Relaxed surfaces of GeIn2S (I-42d)

Miller indices refer to the conventional cell with roughly a = 6.0 Å, c = 12.1 Å. A slab's termination, or an adsorbate's site, needn't be the most stable one. Unless it was free, the lattice is the bulk crystal's, which may come from another functional.

A (110) slab (6 Ge, 12 In and 6 S atoms), relaxed in r2SCAN+rVV10:
24
Lattice="7.449 0 0 -2.6485 6.9622 0 0 0 24.9749" pbc="T T F"
Ge -1.191 3.241 6.613
S 3.67 0.09 7.307
In -1.087 5.688 7.618
In 3.96 2.632 7.719
In -0.147 2.692 9.035
S 7.412 0.028 9.218
Ge 2.27 3.565 9.427
In 2.271 6.15 9.374
S 6.013 3.544 11.286
In -1.422 6.168 11.432
Ge 3.677 0.083 11.473
In 3.501 2.67 11.535
In -0.224 2.67 13.44
Ge 7.402 0.083 13.502
In 2.303 6.168 13.543
S 2.288 3.544 13.689
Ge 5.994 3.565 15.548
In -1.453 6.15 15.601
S 3.688 0.028 15.757
In 3.578 2.692 15.94
In 0.236 2.632 17.256
In 2.638 5.688 17.357
S 7.394 0.09 17.668
Ge 2.533 3.241 18.362

A (102) slab (10 Ge, 20 In and 10 S atoms), relaxed in r2SCAN+rVV10:
40
Lattice="5.9798 0 0 0 17.1308 0 0 0 22.9675" pbc="T T F"
Ge 3.209 6.388 6.553
Ge 3.219 10.749 6.591
S 2.95 15.054 7.317
S 2.937 2.11 7.363
In 1.907 8.611 7.401
In 1.76 12.691 7.589
In 1.858 4.438 7.662
In 1.704 17.102 7.924
In 4.274 6.473 9.021
In 4.32 10.688 9.031
S 5.909 8.556 9.223
S 5.871 4.289 9.347
Ge 5.841 12.784 9.326
In 4.406 14.926 9.435
Ge 5.725 0.017 9.546
In 4.35 2.195 9.545
Ge 2.922 6.466 11.257
In 1.393 8.573 11.385
S 2.876 10.764 11.375
In 1.448 4.337 11.484
In 1.313 12.902 11.484
In 1.393 0.1 11.583
S 2.876 15.04 11.592
Ge 2.922 2.207 11.71
In 4.35 6.479 13.422
Ge 5.725 8.657 13.421
In 4.406 10.878 13.532
S 5.871 4.385 13.62
Ge 5.841 13.02 13.641
S 5.909 0.117 13.744
In 4.274 2.2 13.947
In 4.32 15.117 13.936
In 1.704 8.702 15.044
In 1.858 4.235 15.306
In 1.76 13.114 15.379
In 1.907 0.063 15.566
S 2.937 6.563 15.605
S 2.95 10.75 15.65
Ge 3.209 2.285 16.414
Ge 3.219 15.055 16.377

A (211) slab (8 Ge, 16 In and 8 S atoms), relaxed in r2SCAN+rVV10 with the first 12 atoms held:
32
Lattice="7.449 0 0 0.2483 11.2668 0 0 0 24.4253" pbc="T T F"
S 1.324 2.433 10.436
In 6.293 3.252 10.802
S 0.248 9.68 11.089
In 5.217 10.523 11.396
Ge 6.373 5.66 11.743
In 3.929 6.454 12.03
Ge 5.049 1.64 12.396
In 2.605 2.41 12.742
S 3.973 8.887 13.049
In 1.492 9.706 13.415
S 2.649 4.866 13.702
In 0.168 5.71 14.009
Ge 7.529 10.316 6.959
S 6.659 8.207 7.79
In 5.365 0.616 7.933
S 5.19 3.127 8.401
In 4.249 8.237 8.549
Ge 3.76 10.642 9.212
In 1.245 11.212 9.253
In 3.048 3.988 9.358
Ge 2.647 6.526 9.686
In 7.575 7.283 10.04
Ge 1.388 0.845 14.466
In 6.401 1.674 14.636
Ge 7.531 8.146 14.974
S 6.53 4.045 15.604
In 5.043 8.858 15.571
In 3.24 1.842 16.054
In 4.073 4.707 16.069
S 5.081 0.112 16.275
In 1.954 7.664 16.638
Ge 4.264 7.042 17.515

A (101) slab (12 Ge, 24 In and 12 S atoms), relaxed in r2SCAN+rVV10 with the first 22 atoms held:
48
Lattice="7.449 0 0 -2.6485 10.9539 0 0 0 30.465" pbc="T T F"
S 3.724 4.897 11.832
S -1.324 10.374 11.832
In 0.044 1.613 12.545
In 2.444 7.09 12.545
Ge 5.049 1.052 13.176
Ge 0 6.529 13.176
In 3.768 3.196 13.848
In -1.28 8.673 13.848
Ge 1.324 2.684 14.52
Ge 3.724 8.161 14.52
In 0.08 4.861 15.151
In 2.48 10.338 15.151
S 5.049 4.316 15.864
S 0 9.793 15.864
In 1.405 1.066 16.536
In 3.805 6.543 16.536
S 6.373 0.472 17.207
S 1.324 5.948 17.207
In 5.093 2.665 17.92
In 0.044 8.142 17.92
Ge 2.649 2.104 18.551
Ge 5.049 7.581 18.551
Ge 4.582 10.556 7.329
Ge 3.532 5.894 7.68
In 2.108 0.514 7.875
In 1.159 7.027 8.588
In 6.458 1.651 8.772
Ge 5.74 6.802 8.889
Ge 3.877 1.766 9.2
In 2.657 4.093 9.596
In 4.856 9.182 9.697
S 0.158 3.255 10.446
S 2.287 8.717 10.489
In -1.27 5.524 11.132
In 3.779 0.005 11.182
In 3.809 9.74 19.198
In 1.444 4.273 19.28
Ge 1.304 9.405 19.821
Ge 6.381 3.848 19.879
In 4.982 5.935 20.568
In 2.692 0.573 20.663
S -2.428 10.889 21.247
S 2.55 5.409 21.307
In 1.015 7.413 21.422
In 5.936 1.855 21.453
S -1.157 6.945 22.554
S 4.041 1.086 22.696
In 4.158 8.666 22.777
